Relaxed structures: Cs2SnBr4I2

In Cs2SnBr4I2, a fraction x of the Br atoms was replaced by Cl. Every composition used one cell of 9 atoms with 4 of these sites, and the atoms and the lattice relaxed.

Cs2SnBr4I2 (I4/mmm), relaxed in HSE06 (VASP):
{"group": "I4/mmm", "cell": {"a": 8.173, "c": 11.217}, "sites": [["Br", "8h", 0.2279, 0.2279, 0.5], ["Cs", "4d", 0, 0.5, 0.25], ["I", "4e", 0, 0, 0.2472], ["Sn", "2b", 0, 0, 0.5]]}

Cs2SnBr4I2 (I4/mmm), relaxed in PBEsol (VASP):
{"group": "I4/mmm", "cell": {"a": 7.95, "c": 10.799}, "sites": [["Br", "8h", 0.2349, 0.2349, 0.5], ["Cs", "4d", 0, 0.5, 0.25], ["I", "4e", 0, 0, 0.2375], ["Sn", "2b", 0, 0, 0.5]]}

Cs2SnBr3ClI2 (Fmm2), relaxed in HSE06 (VASP):
{"group": "Fmm2", "cell": {"a": 11.114, "b": 11.56, "c": 11.47}, "sites": [["Br", "4a", 0, 0, 0.2722], ["Br", "8c", 0, 0.2278, 0.5023], ["Cl", "4a", 0, 0, 0.7169], ["Cs", "8b", 0.25, 0.25, 0.2508], ["I", "8d", 0.2452, 0, 0.0013], ["Sn", "4a", 0, 0, 0.5021]]}

Cs2SnBr3ClI2 (Fmm2), relaxed in PBEsol (VASP):
{"group": "Fmm2", "cell": {"a": 10.685, "b": 11.269, "c": 11.169}, "sites": [["Br", "4a", 0, 0, 0.2655], ["Br", "8c", 0, 0.2342, 0.5025], ["Cl", "4a", 0, 0, 0.7238], ["Cs", "8b", 0.25, 0.25, 0.2508], ["I", "8d", 0.235, 0, 0.001], ["Sn", "4a", 0, 0, 0.5022]]}

Cs2SnBr2Cl2I2 (Fmmm), relaxed in HSE06 (VASP):
{"group": "Fmmm", "cell": {"a": 10.983, "b": 11.365, "c": 11.577}, "sites": [["Br", "8i", 0, 0, 0.2274], ["Cl", "8h", 0, 0.2171, 0], ["Cs", "8f", 0.25, 0.25, 0.25], ["I", "8g", 0.2424, 0, 0.5], ["Sn", "4a", 0, 0, 0]]}

Cs2SnBr2Cl2I2 (Fmmm), relaxed in PBEsol (VASP):
{"group": "Fmmm", "cell": {"a": 10.537, "b": 11.086, "c": 11.293}, "sites": [["Br", "8i", 0, 0, 0.2334], ["Cl", "8h", 0, 0.2236, 0], ["Cs", "8f", 0.25, 0.25, 0.25], ["I", "8g", 0.2318, 0, 0.5], ["Sn", "4a", 0, 0, 0]]}

Cs2SnBrCl3I2 (Fmm2), relaxed in HSE06 (VASP):
{"group": "Fmm2", "cell": {"a": 10.821, "b": 11.367, "c": 11.498}, "sites": [["Br", "4a", 0, 0, 0.7732], ["Cl", "4a", 0, 0, 0.2167], ["Cl", "8c", 0, 0.217, 0.0028], ["Cs", "8b", 0.25, 0.25, 0.2501], ["I", "8d", 0.239, 0, 0.5009], ["Sn", "4a", 0, 0, 0.0024]]}

Cs2SnBrCl3I2 (Fmm2), relaxed in PBEsol (VASP):
{"group": "Fmm2", "cell": {"a": 10.344, "b": 11.117, "c": 11.233}, "sites": [["Br", "4a", 0, 0, 0.7677], ["Cl", "4a", 0, 0, 0.2226], ["Cl", "8c", 0, 0.2229, 0.0033], ["Cs", "8b", 0.25, 0.25, 0.2498], ["I", "8d", 0.2272, 0, 0.5004], ["Sn", "4a", 0, 0, 0.0026]]}

Cs2SnCl4I2 (I4/mmm), relaxed in HSE06 (VASP):
{"group": "I4/mmm", "cell": {"a": 8.056, "c": 10.624}, "sites": [["Cl", "8h", 0.2165, 0.2165, 0.5], ["Cs", "4d", 0, 0.5, 0.25], ["I", "4e", 0, 0, 0.2346], ["Sn", "2b", 0, 0, 0.5]]}

Cs2SnCl4I2 (I4/mmm), relaxed in PBEsol (VASP):
{"group": "I4/mmm", "cell": {"a": 7.893, "c": 10.091}, "sites": [["Cl", "8h", 0.2218, 0.2218, 0.5], ["Cs", "4d", 0, 0.5, 0.25], ["I", "4e", 0, 0, 0.2209], ["Sn", "2b", 0, 0, 0.5]]}
